Relaxed structures: Pn-3m Cu2O(110) on P-43m Cu3NbS4(110)

3 cells of Cu2O(110) on 2 of Cu3NbS4(110), with [1-11] along [1-10]; the film is strained by +4.9% and +4.9% in the plane and −8.4% along its normal. The learned potential PET-MAD placed the film on the substrate, for up to three pairs of terminations. DFT then relaxed up to 6 Å on each side of the interface, with the rest of the substrate held and the rest of the film rigid, and the same atoms of each slab alone.

The interface (126 Cu, 10 Nb, 48 O and 40 S atoms), relaxed in r2SCAN+rVV10:
224
Lattice="0 7.7043 0 -10.8955 0 0 0 0 53.76" pbc="T T F"
S -6.721 4.192 6.556
S -1.273 4.192 6.556
Cu -7.93 5.982 6.996
Cu -2.482 5.982 6.996
S -9.537 2.036 8.446
S -4.089 2.036 8.446
Nb -8.159 3.847 8.378
Nb -2.711 3.847 8.378
Cu -10.883 3.936 8.481
Cu -5.435 3.936 8.481
S -9.496 5.806 8.553
S -4.048 5.806 8.553
Cu -8.23 1.929 10.349
Cu -2.782 1.929 10.349
S -6.861 3.815 10.299
S -1.413 3.815 10.299
S -6.837 0.001 10.416
S -1.389 0.001 10.416
Cu -8.129 5.737 10.405
Cu -2.681 5.737 10.405
Nb -8.172 0 12.298
Cu -5.448 0 12.298
Nb -2.724 0 12.298
Cu 0 0 12.298
S -9.506 1.887 12.298
S -4.059 1.887 12.298
S -9.506 5.817 12.298
S -4.059 5.817 12.298
S -6.837 0 14.186
S -1.389 0 14.186
Cu -8.172 1.926 14.224
Cu -2.724 1.926 14.224
Cu -8.172 5.778 14.224
Cu -2.724 5.778 14.224
S -6.837 3.852 14.263
S -1.389 3.852 14.263
S -9.506 1.965 16.15
S -4.059 1.965 16.15
Nb -8.172 3.852 16.15
Cu -5.448 3.852 16.15
Nb -2.724 3.852 16.15
Cu 0 3.852 16.15
S -9.506 5.74 16.15
S -4.059 5.74 16.15
S -6.837 3.852 18.038
S -1.389 3.852 18.038
S -6.837 0 18.115
S -1.389 0 18.115
Cu -8.172 1.926 18.076
Cu -2.724 1.926 18.076
Cu -8.172 5.778 18.076
Cu -2.724 5.778 18.076
Nb -8.172 0 20.002
Cu -5.448 0 20.002
Nb -2.724 0 20.002
Cu 0 0 20.002
S -9.506 1.887 20.002
S -4.059 1.887 20.002
S -9.506 5.817 20.002
S -4.059 5.817 20.002
S -1.371 0.001 21.885
Cu -8.192 1.881 21.95
Cu -2.671 1.942 21.92
S -6.977 3.816 21.879
Cu -8.167 5.788 21.935
Cu -2.684 5.76 21.908
S -6.826 7.7 21.889
S -1.386 3.875 21.988
Cu -5.479 3.867 23.596
S -4.157 1.948 23.699
S -4.146 5.75 23.685
Cu -0.071 4.299 23.797
S -9.545 1.861 23.928
Nb -8.209 3.852 23.88
Nb -2.75 3.858 23.911
S -9.385 5.924 23.904
S -6.723 3.975 25.525
Cu -9.61 0.478 25.64
Cu -3.432 1.663 25.677
S -1.332 4.169 25.68
Cu -3.502 5.715 25.741
Cu -8 5.924 25.668
Cu -10.208 2.889 25.819
O -6.974 6.525 27.178
O -10.358 7.546 27.254
Cu -1.091 0.728 27.379
O -2.756 1.56 27.391
O -9.814 3.856 27.439
Cu -10.097 5.705 27.439
Cu -6.763 0.601 27.453
O -6.439 2.345 27.623
Cu -8.113 3.094 27.634
Cu -3.13 3.433 27.605
O -3.501 5.308 27.576
Cu -5.252 5.932 27.551
Cu -9.37 0.609 28.658
Cu -3.805 0.792 28.722
Cu -0.045 3.194 28.746
Cu -7.747 5.85 28.713
Cu -2.295 5.989 28.788
Cu -5.507 3.176 28.907
O -4.872 0.067 30.066
Cu -6.631 0.698 30.132
Cu -1.135 0.708 30.093
O -8.383 1.353 30.068
O -1.195 2.572 30.058
Cu -10.282 5.808 30.123
O -1.092 6.549 30.075
Cu -8.462 3.218 30.185
Cu -2.893 3.328 30.164
O -4.603 4.069 30.243
O -8.564 5.088 30.183
Cu -4.781 5.918 30.174
Cu -9.335 0.708 31.484
Cu -3.885 0.708 31.481
Cu -5.703 3.276 31.484
Cu -0.254 3.276 31.481
Cu -7.517 5.845 31.481
Cu -2.072 5.845 31.484
O -10.337 0.001 32.858
Cu -6.614 0.708 32.856
Cu -1.162 0.716 32.856
O -2.887 1.417 32.857
O -6.705 2.569 32.858
Cu -8.426 3.284 32.856
Cu -2.982 3.276 32.856
O -10.151 3.985 32.857
O -3.073 5.137 32.858
Cu -10.245 5.844 32.856
Cu -4.794 5.852 32.856
O -6.519 6.553 32.857
Cu -9.333 0.708 34.229
Cu -3.888 0.708 34.232
Cu -5.701 3.276 34.229
Cu -0.256 3.276 34.232
Cu -7.519 5.845 34.232
Cu -2.07 5.845 34.229
O -4.889 0.001 35.605
Cu -6.61 0.716 35.604
Cu -1.166 0.708 35.604
O -8.335 1.417 35.604
O -1.257 2.569 35.605
Cu -8.429 3.276 35.604
Cu -2.978 3.284 35.604
O -4.703 3.985 35.604
O -8.521 5.137 35.605
Cu -4.798 5.844 35.604
Cu -10.242 5.852 35.604
O -1.071 6.553 35.604
Cu -9.335 0.708 36.979
Cu -3.885 0.708 36.976
Cu -5.703 3.276 36.979
Cu -0.254 3.276 36.976
Cu -7.517 5.845 36.976
Cu -2.072 5.845 36.979
O -10.337 0.001 38.353
Cu -6.614 0.708 38.351
Cu -1.162 0.716 38.351
O -2.887 1.417 38.352
O -6.705 2.569 38.353
Cu -8.426 3.284 38.351
Cu -2.982 3.276 38.351
O -10.151 3.985 38.352
O -3.073 5.137 38.353
Cu -10.245 5.844 38.351
Cu -4.794 5.852 38.351
O -6.519 6.553 38.352
Cu -9.333 0.708 39.723
Cu -3.888 0.708 39.726
Cu -5.701 3.276 39.723
Cu -0.256 3.276 39.726
Cu -7.519 5.845 39.726
Cu -2.07 5.845 39.723
O -4.889 0.001 41.1
Cu -6.61 0.716 41.099
Cu -1.166 0.708 41.099
O -8.335 1.417 41.099
O -1.257 2.569 41.1
Cu -8.429 3.276 41.099
Cu -2.978 3.284 41.099
O -4.703 3.985 41.099
O -8.521 5.137 41.1
Cu -4.798 5.844 41.099
Cu -10.242 5.852 41.099
O -1.071 6.553 41.099
Cu -9.335 0.708 42.474
Cu -3.885 0.708 42.471
Cu -5.703 3.276 42.474
Cu -0.254 3.276 42.471
Cu -7.517 5.845 42.471
Cu -2.072 5.845 42.474
Cu -6.681 0.679 43.84
Cu -1.211 0.661 43.84
O -6.728 2.551 43.803
Cu -8.475 3.229 43.84
Cu -3.049 3.247 43.84
O -3.096 5.119 43.803
Cu -10.312 5.815 43.84
Cu -4.843 5.797 43.84
O -10.36 7.687 43.803
O -2.945 1.375 43.898
O -10.208 3.943 43.898
O -6.576 6.511 43.898
Cu -9.183 0.816 45.01
Cu -5.551 3.384 45.01
Cu -1.919 5.952 45.01
Cu -3.984 0.645 45.27
Cu -0.352 3.213 45.27
Cu -7.616 5.782 45.27
Cu -6.694 0.614 46.545
Cu -1.289 0.673 46.544
Cu -8.552 3.241 46.544
Cu -3.062 3.182 46.545
Cu -10.326 5.75 46.545
Cu -4.92 5.809 46.544
O -8.387 1.387 46.64
O -1.381 2.488 46.588
O -4.756 3.955 46.64
O -8.644 5.056 46.588
O -1.124 6.523 46.64
O -5.013 7.624 46.588
Cu -9.885 0.33 47.224
Cu -6.253 2.898 47.224
Cu -2.622 5.466 47.224

The strained slab of Pn-3m Cu2O(110) alone (96 Cu and 48 O atoms), relaxed in r2SCAN+rVV10:
144
Lattice="0 7.7043 0 -10.8955 0 0 0 0 33.6" pbc="T T F"
Cu -8.094 5.859 6.57
Cu -10.301 1.969 6.928
Cu -4.831 2.089 6.861
O -3.007 1.618 7.13
O -6.682 2.515 7.133
O -10.118 3.934 7.091
O -10.537 0.012 7.162
Cu -8.314 3.423 7.217
O -2.995 5.288 7.165
Cu -10.374 5.818 7.218
O -6.459 6.528 7.222
Cu -6.758 0.648 7.326
Cu -1.424 0.64 7.319
Cu -2.859 3.482 7.322
Cu -4.718 5.863 7.33
Cu -9.38 0.449 8.59
Cu -3.747 0.729 8.616
Cu -5.909 3.352 8.646
Cu -0.295 3.529 8.604
Cu -2.04 5.924 8.561
Cu -7.276 5.809 8.786
O -4.843 0.008 9.947
O -8.343 1.313 9.895
O -1.255 2.628 9.944
Cu -6.595 0.653 9.978
Cu -1.188 0.752 9.965
Cu -8.4 3.19 9.958
Cu -2.998 3.305 9.977
O -4.735 3.993 9.956
O -8.509 5.062 9.997
Cu -10.224 5.817 9.964
Cu -4.8 5.851 9.981
O -1.036 6.583 9.984
Cu -9.319 0.701 11.331
Cu -3.869 0.701 11.328
Cu -5.687 3.269 11.331
Cu -0.237 3.269 11.328
Cu -7.5 5.837 11.328
Cu -2.055 5.837 11.331
Cu -6.597 0.701 12.703
Cu -1.145 0.709 12.703
O -2.87 1.41 12.704
O -6.688 2.562 12.704
Cu -8.409 3.277 12.703
Cu -2.965 3.269 12.703
O -10.134 3.978 12.704
O -3.057 5.13 12.704
Cu -10.229 5.837 12.703
Cu -4.777 5.845 12.703
O -6.502 6.546 12.704
O -10.32 7.698 12.704
Cu -9.316 0.701 14.075
Cu -3.871 0.701 14.078
Cu -5.684 3.269 14.075
Cu -0.239 3.269 14.078
Cu -7.503 5.837 14.078
Cu -2.053 5.837 14.075
Cu -6.593 0.709 15.45
Cu -1.149 0.701 15.45
O -8.318 1.41 15.451
O -1.241 2.562 15.452
Cu -8.413 3.269 15.45
Cu -2.961 3.277 15.45
O -4.686 3.978 15.451
O -8.504 5.13 15.452
Cu -10.225 5.845 15.45
Cu -4.781 5.837 15.45
O -1.054 6.546 15.451
O -4.872 7.698 15.452
Cu -9.319 0.701 16.826
Cu -3.869 0.701 16.823
Cu -5.687 3.269 16.826
Cu -0.237 3.269 16.823
Cu -7.5 5.837 16.823
Cu -2.055 5.837 16.826
Cu -6.597 0.701 18.198
Cu -1.145 0.709 18.198
O -2.87 1.41 18.198
O -6.688 2.562 18.199
Cu -8.409 3.277 18.198
Cu -2.965 3.269 18.198
O -10.134 3.978 18.198
O -3.057 5.13 18.199
Cu -10.229 5.837 18.198
Cu -4.777 5.845 18.198
O -6.502 6.546 18.198
O -10.32 7.698 18.199
Cu -9.316 0.701 19.57
Cu -3.871 0.701 19.573
Cu -5.684 3.269 19.57
Cu -0.239 3.269 19.573
Cu -7.503 5.837 19.573
Cu -2.053 5.837 19.57
Cu -6.593 0.709 20.945
Cu -1.149 0.701 20.945
O -8.318 1.41 20.945
O -1.241 2.562 20.947
Cu -8.413 3.269 20.945
Cu -2.961 3.277 20.945
O -4.686 3.978 20.945
O -8.504 5.13 20.947
Cu -10.225 5.845 20.945
Cu -4.781 5.837 20.945
O -1.054 6.546 20.945
O -4.872 7.698 20.947
Cu -9.319 0.701 22.32
Cu -3.869 0.701 22.317
Cu -5.687 3.269 22.32
Cu -0.237 3.269 22.317
Cu -7.5 5.837 22.317
Cu -2.055 5.837 22.32
O -6.711 2.544 23.649
O -3.079 5.112 23.649
O -10.343 7.68 23.649
Cu -6.664 0.672 23.686
Cu -1.194 0.653 23.686
O -2.928 1.368 23.745
Cu -8.458 3.222 23.686
Cu -3.032 3.24 23.686
O -10.191 3.936 23.745
Cu -10.296 5.808 23.686
Cu -4.826 5.79 23.686
O -6.56 6.504 23.745
Cu -9.166 0.808 24.856
Cu -5.534 3.377 24.856
Cu -1.903 5.945 24.856
Cu -3.967 0.638 25.117
Cu -0.335 3.206 25.117
Cu -7.599 5.774 25.117
Cu -6.677 0.607 26.392
Cu -1.272 0.666 26.391
O -1.364 2.481 26.435
Cu -8.535 3.234 26.391
Cu -3.045 3.175 26.392
O -8.628 5.049 26.435
Cu -10.309 5.743 26.392
Cu -4.904 5.802 26.391
O -4.996 7.617 26.435
O -8.371 1.38 26.486
O -4.739 3.948 26.486
O -1.107 6.516 26.486
Cu -9.868 0.323 27.071
Cu -6.237 2.891 27.071
Cu -2.605 5.459 27.071
